Relaxed surfaces of RbKBa5Nb8O26 (P4/mmm)

Miller indices refer to the conventional cell with roughly a = 5.6 Å, c = 20.4 Å. A slab's termination, or an adsorbate's site, needn't be the most stable one. Unless it was free, the lattice is the bulk crystal's, which may come from another functional.

A (211) slab (25 Ba, 5 K, 40 Nb, 130 O and 5 Rb atoms), relaxed in r2SCAN with the first 83 atoms held:
205
Lattice="12.5538 0 0 -5.0215 20.5831 0 0 0 29.3764" pbc="T T F"
O 0.633 3.318 12.198
O 6.92 3.32 12.218
Nb 2.511 8.183 12.248
O 6.277 17.85 12.325
Ba 0 17.35 12.386
Ba 8.788 5.842 12.536
O 2.511 5.337 12.598
Nb 6.277 15.004 12.675
O -4.389 19.865 12.694
O 1.898 19.868 12.714
Nb 2.511 3.466 12.828
O -1.879 7.758 12.934
O 4.395 7.758 12.929
O 6.277 13.303 12.884
O 2.511 1.378 13.084
Ba 8.788 1.378 13.084
Rb 0 11.67 13.084
O 1.879 15.581 13.235
O 8.159 15.582 13.24
O 6.277 10.036 13.285
Nb -2.511 19.874 13.341
O 4.389 3.474 13.474
O 10.656 3.472 13.454
Nb 6.277 8.336 13.494
Ba 3.766 17.497 13.633
O -2.511 18.003 13.571
O 6.277 5.49 13.844
Ba 0 5.989 13.782
Nb -2.511 15.157 13.921
O -0.633 20.022 13.97
O 5.634 20.019 13.95
Nb 6.277 3.619 14.074
O -2.511 13.457 14.13
O 1.879 7.911 14.177
O 8.159 7.912 14.183
K 0 1.531 14.33
O 6.277 1.531 14.33
O 10.043 10.189 14.531
O -0.626 15.734 14.478
O 5.653 15.735 14.483
Nb 1.255 20.027 14.587
O 1.898 3.626 14.71
O 8.165 3.624 14.69
Nb 10.043 8.489 14.74
O 1.255 18.156 14.817
Ba 7.532 17.657 14.878
Ba 3.766 6.148 15.028
O 10.043 5.643 15.09
Nb 1.255 15.31 15.167
O -3.123 20.174 15.206
O 3.143 20.171 15.186
Nb 10.043 3.772 15.32
O -0.626 8.064 15.421
O 5.653 8.065 15.426
O 1.255 13.61 15.376
Ba 3.766 1.684 15.576
O 10.043 1.684 15.576
Rb 7.532 11.976 15.576
O -3.143 15.888 15.727
O 3.137 15.888 15.732
O 1.255 10.342 15.777
Nb 5.022 20.18 15.833
O 5.634 3.778 15.946
O -0.633 3.781 15.966
Nb 1.255 8.642 15.986
Ba -1.255 17.804 16.125
O 5.022 18.309 16.063
O 1.255 5.796 16.336
Ba 7.532 6.296 16.274
Nb 5.022 15.463 16.413
O 0.613 20.326 16.442
O 6.9 20.328 16.462
Nb 1.255 3.925 16.566
O 5.022 13.763 16.622
O 3.137 8.218 16.675
O 9.411 8.217 16.669
O 1.255 1.838 16.822
K 7.532 1.838 16.822
O 5.022 10.496 17.023
O 0.632 16.041 16.975
O 6.906 16.04 16.97
Nb -3.766 20.333 17.079
O 3.143 3.93 17.182
O 3.313 7.649 7.341
O 6.895 15.881 8.09
O 2.416 2.903 8.218
O 8.28 7.705 8.209
Ba 9.85 5.883 8.638
O 7.658 13.066 8.59
O -2.533 19.57 8.628
Nb 4.025 7.012 8.784
O 3.943 5.111 8.935
Rb 9.744 11.177 8.986
Nb 7.863 14.736 9.077
K 10.187 0.904 9.213
Nb 3.894 2.914 9.187
O 5.946 3.059 9.283
O 5.747 7.534 9.286
O -2.798 15.267 9.255
O -0.696 7.146 9.402
O 3.995 1.076 9.513
O -0.496 3.017 9.713
O 3.186 15.092 9.683
Ba 4.97 16.76 9.709
Nb -1.121 19.384 9.677
Nb 7.604 8.165 9.844
O 0.903 19.589 9.775
O 7.516 9.908 9.922
Ba 1.109 5.408 9.976
O -1.159 17.577 10.013
O 7.748 4.935 10.08
Ba 1.242 1.014 10.154
O 7.048 19.528 10.221
Nb 7.474 3.129 10.396
O 3.059 7.412 10.415
Nb -1.242 14.82 10.394
O 7.624 1.086 10.493
O -1.331 13.095 10.525
O 9.408 7.55 10.6
O 9.435 3.013 10.706
O -1.129 9.748 10.742
O 0.571 15.237 10.719
O 7.025 15.227 10.771
Nb 2.437 19.62 10.898
O 3.236 3.265 10.951
Nb -1.209 8.028 10.998
Ba -3.788 17.423 11.037
O 2.605 17.8 11.019
O 4.401 19.745 11.134
Rb 4.959 11.443 11.159
Nb 11.311 3.268 11.384
O 11.244 5.148 11.356
Ba 5.125 5.654 11.406
Nb 2.536 14.799 11.351
O -1.842 19.763 11.438
O 2.544 13.076 11.593
O 11.288 1.191 11.783
O 0.68 7.573 11.755
O 6.88 7.561 11.788
K 5.002 1.23 11.9
Nb 6.297 19.713 11.901
O 2.522 9.886 12.03
O 4.474 15.434 12.004
O -1.946 15.518 12.006
Ba 2.416 18.134 17.245
O 9.558 3.948 17.276
Nb 4.981 8.783 17.25
O -3.761 18.52 17.375
Ba -1.372 6.33 17.488
O 5.167 5.961 17.584
Rb 2.125 12.364 17.733
Nb 8.739 15.566 17.693
O 8.723 10.794 17.775
O 4.518 20.417 17.776
O -1.93 20.562 17.765
Nb 5.009 4.118 17.923
O 0.504 8.32 17.853
O 8.64 13.867 17.909
Ba 11.123 1.959 17.958
O 7 8.436 18.121
O 5.065 1.993 18.18
Nb 8.794 9.137 18.19
O -1.911 16.188 18.188
O 4.509 16.165 18.281
O 6.977 3.998 18.389
Ba 6.352 18.129 18.526
O -0.031 18.632 18.533
Nb -0.05 20.513 18.454
O 0.629 4.048 18.594
O 8.719 6.145 18.828
Nb -0.122 15.828 18.921
O 1.966 20.475 18.853
O 4.491 8.316 19.045
O 0.585 0.105 19.069
Ba 2.403 6.924 19.133
O 0.064 14.146 19.222
Nb 8.68 4.354 19.257
O 0.282 10.935 19.337
O 8.155 16.476 19.278
K 2.678 2.168 19.397
O 10.332 8.852 19.353
Nb -0.251 9.283 19.389
O 8.791 2.018 19.483
O 1.817 16.502 19.515
O 4.558 4.344 19.733
Nb 8.67 0.136 19.776
O 10.683 4.322 19.927
Nb 3.625 16.592 19.919
O 3.805 18.501 19.931
Ba 6.24 6.703 19.973
Ba -2.659 17.991 20.05
O 4.611 0.172 20.281
Nb -0.074 4.054 20.334
O 10.674 0.032 20.47
O 0.732 8.385 20.578
O -0.592 16.723 20.565
Ba 6.242 2.363 20.705
Nb 12.46 0.379 20.78
O 7.833 4.46 20.864
O 0.299 2.281 21.067
O 0.767 5.369 21.106
Ba 1.016 18.589 21.094
O 7.786 0.189 21.356
O 4.078 15.858 21.423
O -4.292 19.75 21.749

A (110) slab (15 Ba, 3 K, 24 Nb, 78 O and 3 Rb atoms), relaxed in r2SCAN with the first 41 atoms held:
123
Lattice="7.9398 0 0 0 20.4294 0 0 0 25.8405" pbc="T T F"
O 1.985 0 11.936
O 5.955 0 11.936
O 3.97 2.033 11.92
Nb 1.985 2.103 11.936
Nb 5.955 2.103 11.936
O 1.985 3.988 11.936
O 5.955 3.988 11.936
O 0 6.351 11.931
O 3.97 6.351 11.94
Nb 1.985 6.856 11.936
Nb 5.955 6.856 11.936
O 1.985 8.569 11.936
O 5.955 8.569 11.936
O 1.985 11.861 11.936
O 5.955 11.861 11.936
Nb 1.985 13.574 11.936
Nb 5.955 13.574 11.936
O 0 14.079 11.931
O 3.97 14.079 11.94
O 1.985 16.441 11.936
O 5.955 16.441 11.936
Nb 1.985 18.326 11.936
Nb 5.955 18.326 11.936
O 3.97 18.396 11.92
O 0 2.033 11.952
O 0 18.396 11.952
Ba 0 0 13.921
K 3.97 0 13.921
O 1.969 2.033 13.921
O 5.971 2.033 13.921
Ba 0 4.497 13.921
Ba 3.97 4.491 13.921
O 1.989 6.351 13.921
O 5.95 6.351 13.921
Rb 3.97 10.215 13.921
O 1.989 14.079 13.921
O 5.95 14.079 13.921
Ba 0 15.932 13.921
Ba 3.97 15.938 13.921
O 1.969 18.396 13.921
O 5.971 18.396 13.921
O 1.86 7.923 7.424
O 6.08 7.923 7.424
O 1.86 12.507 7.424
O 6.08 12.507 7.424
O 0 1.977 7.691
O 0 18.453 7.691
O 2.004 0 7.779
O 5.935 0 7.779
O 3.97 1.953 7.779
O 2.003 3.911 7.829
O 5.937 3.911 7.829
O 0 5.864 7.813
O 3.97 5.973 7.783
O 3.97 14.457 7.783
O 0 14.565 7.813
O 2.003 16.519 7.829
O 5.937 16.519 7.829
O 3.97 18.476 7.779
Rb 0 10.215 7.927
Nb 1.967 2.05 7.955
Nb 5.973 2.05 7.955
Nb 1.975 6.296 7.973
Nb 5.964 6.296 7.973
Nb 1.975 14.133 7.973
Nb 5.964 14.133 7.973
Nb 1.967 18.38 7.955
Nb 5.973 18.38 7.955
O 1.979 2.015 9.823
O 5.961 2.015 9.823
O 1.979 18.415 9.823
O 5.961 18.415 9.823
K 0 0 9.891
Ba 3.97 0 9.89
O 1.983 6.24 9.87
O 5.957 6.24 9.87
O 1.983 14.19 9.87
O 5.957 14.19 9.87
Ba 0 4.343 10.008
Ba 3.97 4.351 9.981
Ba 0 16.087 10.008
Ba 3.97 16.079 9.981
O 1.97 3.977 15.888
O 5.97 3.977 15.888
O 0 6.321 15.859
O 3.97 6.251 15.852
O 0 14.108 15.859
O 3.97 14.178 15.852
O 1.97 16.452 15.888
O 5.97 16.452 15.888
O 2.008 0 16.013
O 5.931 0 16.013
O 0 1.991 15.971
O 3.97 2.008 15.953
Nb 1.999 6.794 15.974
Nb 5.94 6.794 15.974
O 2.056 8.529 16.024
O 5.884 8.529 16.024
O 2.056 11.901 16.024
O 5.884 11.901 16.024
Nb 1.999 13.636 15.974
Nb 5.94 13.636 15.974
O 0 18.439 15.971
O 3.97 18.421 15.953
Nb 1.986 2.095 16.123
Nb 5.954 2.095 16.123
Nb 1.986 18.335 16.123
Nb 5.954 18.335 16.123
Rb 0 10.215 16.733
Ba 0 4.58 17.841
Ba 3.97 4.554 17.848
O 1.983 6.14 17.758
O 5.956 6.14 17.758
O 1.983 14.289 17.758
O 5.956 14.289 17.758
Ba 0 15.849 17.841
Ba 3.97 15.875 17.848
K 0 0 18.039
Ba 3.97 0 17.964
O 2.069 2.084 17.98
O 5.871 2.084 17.98
O 2.069 18.346 17.98
O 5.871 18.346 17.98

A (211) slab (25 Ba, 5 K, 40 Nb, 130 O and 5 Rb atoms), relaxed in r2SCAN with the first 75 atoms held:
205
Lattice="12.5538 0 0 -5.0215 20.5831 0 0 0 28.2126" pbc="T T F"
O -1.884 14.663 11.844
O 4.39 14.662 11.838
O 8.788 9.117 11.889
Nb 0 18.955 11.945
O 0.613 2.553 12.058
O 6.9 2.556 12.078
Nb 8.788 7.417 12.098
Ba 6.277 16.579 12.237
O 0 17.084 12.175
O 8.788 4.571 12.448
Ba 2.511 5.07 12.386
Nb 0 14.238 12.524
O -4.409 19.101 12.554
O 1.878 19.103 12.574
Nb 8.788 2.7 12.677
O 0 12.538 12.733
O 4.39 6.992 12.781
O 10.669 6.993 12.787
K 2.511 0.613 12.934
O 8.788 0.613 12.934
O 0 9.27 13.135
O 1.884 14.815 13.082
O 8.164 14.816 13.087
Nb 3.766 19.108 13.191
O 4.409 2.708 13.314
O 10.676 2.705 13.294
Nb 0 7.57 13.344
O 3.766 17.237 13.421
Ba -2.511 16.738 13.482
Ba 6.277 5.23 13.631
O 0 4.724 13.694
Nb 3.766 14.391 13.77
O -0.613 19.255 13.81
O 5.654 19.253 13.79
Nb 0 2.853 13.923
O 1.884 7.145 14.024
O 8.164 7.146 14.03
O 3.766 12.691 13.979
O 0 0.766 14.18
Ba 6.277 0.766 14.18
Rb -2.511 11.057 14.18
O -0.632 14.969 14.33
O 5.648 14.969 14.336
O 3.766 9.424 14.381
Nb 7.532 19.261 14.437
O 1.878 2.862 14.57
O 8.145 2.859 14.55
Nb 3.766 7.723 14.59
Ba 1.255 16.885 14.729
O 7.532 17.39 14.667
O 3.766 4.877 14.94
Ba 10.043 5.377 14.878
Nb 7.532 14.544 15.016
O 3.123 19.407 15.046
O -3.143 19.409 15.066
Nb 3.766 3.006 15.17
O 7.532 12.844 15.225
O -0.632 7.299 15.273
O 5.648 7.299 15.279
O 3.766 0.919 15.426
K 10.043 0.919 15.426
O 7.532 9.577 15.627
O -3.137 15.122 15.574
O 3.143 15.122 15.579
Nb -1.255 19.414 15.683
O -0.613 3.014 15.806
O 5.654 3.011 15.786
Nb 7.532 7.877 15.836
O -1.255 17.544 15.913
Ba 5.022 17.044 15.974
Ba 1.255 5.536 16.123
O 7.532 5.03 16.186
Nb -1.255 14.697 16.262
O 0.633 19.559 16.282
O 6.92 19.561 16.302
O 9.608 6.851 7.246
O 0.402 19.366 7.257
K 0.259 0.094 7.749
O 0.202 13.922 7.949
O 8.595 2.531 7.989
O 2.214 2.131 8.329
Nb 1.507 18.44 8.318
O 3.404 18.879 8.344
O 5.804 13.795 8.405
O 1.204 16.682 8.361
Ba 7.375 15.627 8.467
Nb 10.475 6.304 8.631
Ba 3.737 4.436 8.68
O -0.18 6.734 8.699
O -3.013 18.723 8.711
O 10.306 4.434 8.8
Ba 3.888 0.145 8.97
O 10.146 0.332 8.98
Nb 10.031 2.221 8.97
O 5.586 6.178 9.193
Nb 1.43 13.437 9.175
O -0.528 2.32 9.254
Ba -1.203 15.7 9.269
O 3.222 14.189 9.403
O 5.553 2.425 9.522
O 1.396 11.733 9.511
O -3.302 14.346 9.469
O 5.113 16.943 9.468
Nb 5.014 18.749 9.466
O 6.897 18.981 9.689
Ba 7.483 4.593 9.754
Nb 1.321 2.388 9.928
Nb 1.287 7.257 9.892
O 1.396 8.954 9.921
Rb 7.275 10.573 9.935
O 1.376 4.29 9.995
O 0.834 18.929 10.027
O 3.083 6.624 10.116
Nb 5.059 13.68 10.078
O 9.543 6.738 10.249
O 1.266 0.35 10.33
K 7.495 0.483 10.322
O 5.148 8.767 10.41
Nb -3.646 18.786 10.42
O 5.02 11.988 10.521
O 0.648 14.483 10.66
O 6.865 14.49 10.746
O 9.451 2.465 10.758
Nb 5.111 7.081 10.77
O -3.902 16.991 10.782
O 3.14 2.393 10.854
Ba 2.577 16.295 10.92
O -1.813 18.978 11.197
O 4.388 19.015 11.197
Nb 4.987 2.537 11.306
O 4.979 4.466 11.279
Ba -1.107 4.664 11.276
Nb 8.779 14.027 11.277
O 7.008 6.772 11.503
O 8.803 12.306 11.535
O 5.056 0.456 11.645
O 0.573 6.771 11.579
Ba 11.482 0.451 11.684
Rb 2.691 10.745 11.846
Rb 4.866 11.369 16.264
Nb 7.606 3.113 16.393
O 3.187 7.353 16.475
O 9.374 7.436 16.478
O -1.24 12.992 16.463
Ba 1.086 1.042 16.654
O 7.488 1.181 16.818
O 6.957 15.317 16.802
O -1.309 9.771 16.906
O 0.525 15.334 16.88
O 9.369 3.224 17.104
Nb -1.264 8.042 17.067
Ba -3.923 17.458 17.073
O 2.577 17.631 17.108
Nb 2.555 19.526 17.063
O 3.205 3.237 17.202
Ba 4.977 5.602 17.184
O -1.133 5.123 17.457
O 4.385 19.758 17.469
O 0.673 7.627 17.617
Nb 2.426 15.013 17.571
O -1.895 19.662 17.636
O 6.982 7.567 17.84
O 2.555 10.077 17.754
Nb 11.299 3.273 17.91
O 2.404 13.322 17.926
O 11.2 1.239 17.991
K 5.123 1.079 18.103
O -2.027 15.395 18.126
Nb 2.45 8.392 18.197
Rb 0.3 11.57 18.341
O 4.482 15.421 18.263
O 6.822 3.486 18.438
O 6.145 13.018 18.384
Nb 6.25 14.733 18.448
O 6.146 17.856 18.361
Nb 6.222 19.739 18.445
O 0.681 3.133 18.487
Ba 9.031 5.771 18.554
Ba 0.04 17.5 18.626
O -1.778 7.589 18.838
O 1.987 19.692 18.839
Nb 2.529 3.303 18.932
O 4.321 7.807 18.909
O -4.465 19.842 18.977
O 2.372 5.085 19.211
O 1.972 15.92 19.156
O 2.529 1.266 19.369
Nb -2.504 19.924 19.401
Ba 8.786 1.399 19.452
O 10.442 3.575 19.501
Nb 6.059 7.694 19.504
O -2.838 17.699 19.572
O 7.684 15.301 19.652
Nb -2.982 15.824 19.727
Ba 3.842 17.633 19.706
O 4.337 3.31 19.948
O 1.827 8.304 19.912
Ba 0.176 6.502 19.959
O 5.254 19.927 19.991
Nb 6.106 3.901 20.096
O 6.386 5.831 20.158
O -1.084 19.55 20.382
O 6.59 8.96 20.538
O -2.101 15.281 21.106
O 7.102 2.923 21.167

A (111) slab (15 Ba, 3 K, 24 Nb, 78 O and 3 Rb atoms), relaxed in r2SCAN with the first 45 atoms held:
123
Lattice="7.9398 0 0 3.9699 20.8116 0 0 0 27.6146" pbc="T T F"
O 5.959 12.306 11.847
O 9.92 12.306 11.847
O 1.985 2.022 11.871
O 5.955 2.022 11.871
Ba 3.97 14.125 12.201
Ba 7.94 14.131 12.202
O 3.97 4.34 12.326
O 7.94 4.342 12.317
Nb 1.985 4.837 12.418
Nb 5.955 4.837 12.418
O 1.985 6.518 12.744
O 5.955 6.518 12.744
O 5.939 16.544 12.671
O 9.941 16.544 12.671
Ba 3.97 18.54 13.058
K 7.94 18.54 13.058
O 1.985 9.75 13.372
O 5.955 9.75 13.372
O 5.939 20.535 13.446
O 9.941 20.535 13.446
Nb 5.955 11.431 13.699
Nb 9.925 11.431 13.699
O 3.97 11.926 13.8
O 7.94 11.928 13.791
Ba 3.97 2.137 13.915
Ba 7.94 2.143 13.916
O 5.955 14.246 14.246
O 9.925 14.246 14.246
O 1.989 3.962 14.27
O 5.95 3.962 14.27
Nb 5.955 16.097 14.606
Nb 9.925 16.097 14.606
O 3.97 16.168 14.604
O 7.94 16.162 14.635
Rb 3.97 7.755 15.007
O 5.955 18.161 15.007
O 9.925 18.161 15.007
O 3.97 20.16 15.379
Nb 5.955 20.226 15.408
O 7.94 20.154 15.41
Nb 9.925 20.226 15.408
O 5.95 11.548 15.744
O 9.929 11.548 15.744
O 1.985 1.265 15.768
O 5.955 1.265 15.768
O 5.965 13.157 8.121
O 9.914 13.157 8.121
O 7.94 5.339 8.252
O 3.97 5.414 8.282
Ba 3.97 14.631 8.281
Ba 7.94 14.68 8.297
O 6.042 17.321 8.725
O 9.837 17.321 8.725
Nb 1.974 5.709 8.799
Nb 5.966 5.709 8.799
K 3.97 19.245 9.023
Ba 7.94 19.24 9.092
O 1.891 7.266 9.447
O 6.049 7.266 9.447
O 6.094 10.481 9.423
O 9.785 10.481 9.423
O 2.058 0.609 9.537
O 5.881 0.609 9.537
Nb 5.967 12.167 9.768
Nb 9.913 12.167 9.768
O 3.97 12.646 9.946
O 7.94 12.728 9.981
Ba 3.97 2.578 10.133
Ba 7.94 2.565 10.124
O 1.98 4.586 10.277
O 5.96 4.586 10.277
O 5.937 14.992 10.331
O 9.943 14.992 10.331
Nb 5.954 16.838 10.524
Nb 9.926 16.838 10.524
O 3.97 16.993 10.688
O 7.94 16.976 10.711
O 5.976 18.982 11.021
O 9.903 18.982 11.021
Rb 7.94 8.95 11.179
Nb 1.99 0.112 11.386
Nb 5.949 0.112 11.386
O 7.94 0.124 11.438
O 3.97 0.121 11.463
O 3.97 3.692 16.141
O 7.94 3.711 16.148
Ba 3.97 13.522 16.069
Ba 7.94 13.532 16.075
Nb 1.99 4.205 16.341
Nb 5.95 4.205 16.341
O 2.009 5.937 16.608
O 5.931 5.937 16.608
O 5.944 15.701 16.642
O 9.936 15.701 16.642
K 3.97 17.732 17.019
Ba 7.94 17.737 17.024
O 5.947 19.599 17.411
O 9.933 19.599 17.411
Nb 5.956 11.291 17.673
Nb 9.923 11.291 17.673
O 3.97 11.522 17.758
O 7.94 11.57 17.752
Rb 7.94 7.542 17.858
O 1.981 3.323 18.002
O 5.959 3.323 18.002
Ba 3.97 1.764 18.115
Ba 7.94 1.754 18.084
O 1.929 9.652 18.236
O 6.011 9.652 18.236
O 5.943 13.373 18.256
O 9.937 13.373 18.256
Nb 5.937 15.313 18.486
Nb 9.942 15.313 18.486
O 7.94 15.25 18.588
O 3.97 15.251 18.692
O 5.991 17.132 19.069
O 9.888 17.132 19.069
Nb 5.931 19.376 19.263
Nb 9.949 19.376 19.263
O 7.94 19.134 19.436
O 3.97 19.103 19.514
O 1.97 0.275 19.735
O 5.969 0.275 19.735

A (111) slab (15 Ba, 3 K, 24 Nb, 78 O and 3 Rb atoms), relaxed in r2SCAN with the first 47 atoms held:
123
Lattice="7.9398 0 0 3.9699 20.8116 0 0 0 28.4884" pbc="T T F"
Nb 5.955 12.189 12.174
Nb 9.925 12.189 12.174
O 3.97 12.685 12.266
O 7.94 12.683 12.274
Ba 3.97 2.9 12.391
Ba 7.94 2.894 12.39
O 1.981 4.72 12.744
O 5.959 4.72 12.744
O 5.955 15.003 12.721
O 9.925 15.003 12.721
O 3.97 16.92 13.109
Nb 5.955 16.854 13.08
O 7.94 16.926 13.078
Nb 9.925 16.854 13.08
Rb 7.94 8.513 13.482
O 5.955 18.918 13.482
O 9.925 18.918 13.482
O 3.97 0.106 13.854
O 7.94 0.099 13.885
Nb 1.985 0.171 13.883
Nb 5.955 0.171 13.883
O 1.985 2.022 14.242
O 5.955 2.022 14.242
O 5.959 12.306 14.219
O 9.92 12.306 14.219
Ba 3.97 14.125 14.572
Ba 7.94 14.131 14.573
O 3.97 4.34 14.697
O 7.94 4.342 14.689
Nb 1.985 4.837 14.789
Nb 5.955 4.837 14.789
O 5.939 16.544 15.042
O 9.941 16.544 15.042
O 1.985 6.518 15.116
O 5.955 6.518 15.116
Ba 3.97 18.54 15.43
K 7.94 18.54 15.43
O 1.985 9.75 15.744
O 5.955 9.75 15.744
O 5.939 20.535 15.818
O 9.941 20.535 15.818
Nb 5.955 11.431 16.071
Nb 9.925 11.431 16.071
O 3.97 11.926 16.171
O 7.94 11.928 16.163
Ba 3.97 2.137 16.287
Ba 7.94 2.143 16.288
O 5.93 12.061 7.543
O 9.949 12.061 7.543
O 3.97 13.948 8.343
O 7.94 13.931 8.33
Nb 5.953 13.524 8.412
Nb 9.927 13.524 8.412
O 5.953 15.936 8.709
O 9.926 15.936 8.709
O 3.97 17.884 8.944
O 7.94 17.867 9.023
Nb 5.936 17.73 9.188
Nb 9.943 17.73 9.188
O 5.982 19.808 9.437
O 9.898 19.808 9.437
O 7.94 0.971 9.688
O 3.97 0.958 9.765
Nb 1.968 0.964 9.987
Nb 5.972 0.964 9.987
O 1.977 2.848 10.299
O 5.963 2.848 10.299
O 5.952 13.19 10.306
O 9.928 13.19 10.306
Rb 3.97 8.941 10.447
O 3.97 4.857 10.613
O 7.94 4.877 10.625
O 2.012 6.862 10.675
O 5.928 6.862 10.675
Ba 7.94 15.066 10.746
Ba 3.97 15.064 10.76
Nb 1.985 5.147 10.882
Nb 5.955 5.147 10.882
O 5.95 17.382 11.02
O 9.929 17.382 11.02
K 3.97 19.357 11.484
Ba 7.94 19.356 11.488
O 1.982 0.532 11.787
O 5.958 0.532 11.787
O 5.958 10.508 11.79
O 9.921 10.508 11.79
O 1.99 3.986 16.513
O 5.95 3.986 16.513
O 5.952 14.251 16.579
O 9.927 14.251 16.579
O 7.94 16.18 17.04
Rb 3.97 7.734 17.098
O 3.97 16.178 17.052
Nb 5.957 16.047 17.211
Nb 9.923 16.047 17.211
O 5.976 18.131 17.495
O 9.903 18.131 17.495
O 3.97 20.102 17.817
O 7.94 20.131 17.803
O 5.946 11.708 17.963
O 9.933 11.708 17.963
Nb 5.954 20.18 18.009
Nb 9.926 20.18 18.009
O 1.964 1.268 18.125
O 5.976 1.268 18.125
O 3.97 3.623 18.404
O 7.94 3.714 18.434
Ba 3.97 13.199 18.403
Ba 7.94 13.199 18.404
Nb 2.002 4.179 18.653
Nb 5.938 4.179 18.653
O 2.127 5.872 18.951
O 5.812 5.872 18.951
O 6.035 15.698 19.023
O 9.844 15.698 19.023
Ba 7.94 17.771 19.407
K 3.97 17.756 19.486
O 6.045 19.809 19.817
O 9.835 19.809 19.817
Ba 3.97 1.613 20.097
Ba 7.94 1.678 20.117
O 1.997 3.213 20.284
O 5.943 3.213 20.284
